Relaxed structures: Ni(001) on HfO2(001) (tetragonal zirconia structure)

The metal film is strained to fit the substrate, and the learned potential PET-MAD placed it. DFT then relaxed the substrate's upper half and the film's two nearest planes, with the rest of the film rigid.

The substrate's slab alone (16 Hf and 32 O atoms), relaxed in r2SCAN+rVV10:
48
Lattice="7.1372 0 0 0 7.1372 0 0 0 27.8077" pbc="T T F"
O 1.724 0.003 5.5
O 5.293 0.003 5.5
O 1.724 3.571 5.5
O 5.293 3.571 5.5
Hf 3.506 0.002 6.439
Hf 7.075 0.002 6.439
Hf 3.506 3.571 6.439
Hf 7.075 3.571 6.439
O 3.509 1.786 7.373
O 7.078 1.786 7.373
O 3.509 5.355 7.373
O 7.078 5.355 7.373
O 1.741 0.002 8.092
O 5.309 0.002 8.092
O 1.741 3.57 8.092
O 5.309 3.57 8.092
Hf 1.788 1.786 9.068
Hf 5.357 1.786 9.068
Hf 1.788 5.355 9.068
Hf 5.357 5.355 9.068
O 0 1.784 10.091
O 3.569 1.784 10.091
O 0 5.353 10.091
O 3.569 5.353 10.091
O 1.807 0.003 10.712
O 5.375 0.005 10.71
O 1.806 3.566 10.711
O 5.376 3.564 10.71
Hf 0.001 3.58 11.691
Hf 3.57 3.579 11.691
Hf 0.001 7.132 11.69
Hf 3.57 7.134 11.692
O 0.209 1.787 12.628
O 3.766 1.788 12.625
O 0.417 5.356 12.615
O 3.994 5.356 12.616
O 5.745 0.002 13.472
O 2.178 3.578 13.478
O 5.747 3.573 13.473
O 2.18 7.135 13.478
Hf 2.487 1.788 14.39
Hf 6.059 1.787 14.386
Hf 1.775 5.356 14.361
Hf 5.342 5.356 14.353
O 0.669 1.788 15.307
O 4.243 1.788 15.301
O 0.027 5.359 15.278
O 3.599 5.356 15.287

The substrate's slab alone (16 Hf and 32 O atoms), relaxed in r2SCAN+rVV10:
48
Lattice="7.1372 0 0 0 7.1372 0 0 0 27.8077" pbc="T T F"
O 1.724 0.003 5.5
O 5.293 0.003 5.5
O 1.724 3.571 5.5
O 5.293 3.571 5.5
Hf 3.506 0.002 6.439
Hf 7.075 0.002 6.439
Hf 3.506 3.571 6.439
Hf 7.075 3.571 6.439
O 3.509 1.786 7.373
O 7.078 1.786 7.373
O 3.509 5.355 7.373
O 7.078 5.355 7.373
O 1.741 0.002 8.092
O 5.309 0.002 8.092
O 1.741 3.57 8.092
O 5.309 3.57 8.092
Hf 1.788 1.786 9.068
Hf 5.357 1.786 9.068
Hf 1.788 5.355 9.068
Hf 5.357 5.355 9.068
O 0 1.784 10.091
O 3.569 1.784 10.091
O 0 5.353 10.091
O 3.569 5.353 10.091
O 1.784 -0.001 10.707
O 5.352 -0.001 10.707
O 1.784 3.568 10.707
O 5.352 3.568 10.707
Hf 0.002 3.564 11.695
Hf 3.571 3.564 11.695
Hf 0.003 7.133 11.695
Hf 3.571 7.133 11.695
O 3.544 1.78 12.659
O 7.112 1.78 12.659
O 3.544 5.348 12.659
O 7.112 5.348 12.659
O 1.744 3.564 13.403
O 5.313 3.564 13.403
O 1.744 7.133 13.403
O 5.313 7.132 13.403
Hf 1.733 1.78 14.329
Hf 5.301 1.78 14.329
Hf 1.733 5.348 14.329
Hf 5.301 5.348 14.329
O 3.52 1.78 15.264
O 7.089 1.78 15.264
O 3.52 5.348 15.264
O 7.089 5.348 15.264

The strained film alone (36 Ni atoms), relaxed in r2SCAN+rVV10:
36
Lattice="7.1372 0 0 0 7.1372 0 0 0 27.8077" pbc="T T F"
Ni 2.236 0.567 17.417
Ni 4.615 0.567 17.417
Ni 6.994 0.567 17.417
Ni 2.236 2.946 17.417
Ni 4.615 2.946 17.417
Ni 6.994 2.946 17.417
Ni 2.236 5.325 17.417
Ni 4.615 5.325 17.417
Ni 6.994 5.325 17.417
Ni 1.047 1.757 19.156
Ni 3.426 1.757 19.156
Ni 5.805 1.757 19.156
Ni 1.047 4.136 19.156
Ni 3.426 4.136 19.156
Ni 5.805 4.136 19.156
Ni 1.047 6.515 19.156
Ni 3.426 6.515 19.156
Ni 5.805 6.515 19.156
Ni 2.236 0.567 20.973
Ni 4.615 0.567 20.973
Ni 6.994 0.567 20.973
Ni 2.236 2.946 20.973
Ni 4.615 2.946 20.973
Ni 6.994 2.946 20.973
Ni 2.236 5.325 20.973
Ni 4.615 5.325 20.973
Ni 6.994 5.325 20.973
Ni 1.046 1.756 22.706
Ni 3.425 1.756 22.706
Ni 5.804 1.756 22.706
Ni 1.046 4.136 22.706
Ni 3.425 4.136 22.706
Ni 5.804 4.136 22.706
Ni 1.046 6.514 22.706
Ni 3.425 6.514 22.706
Ni 5.804 6.514 22.706
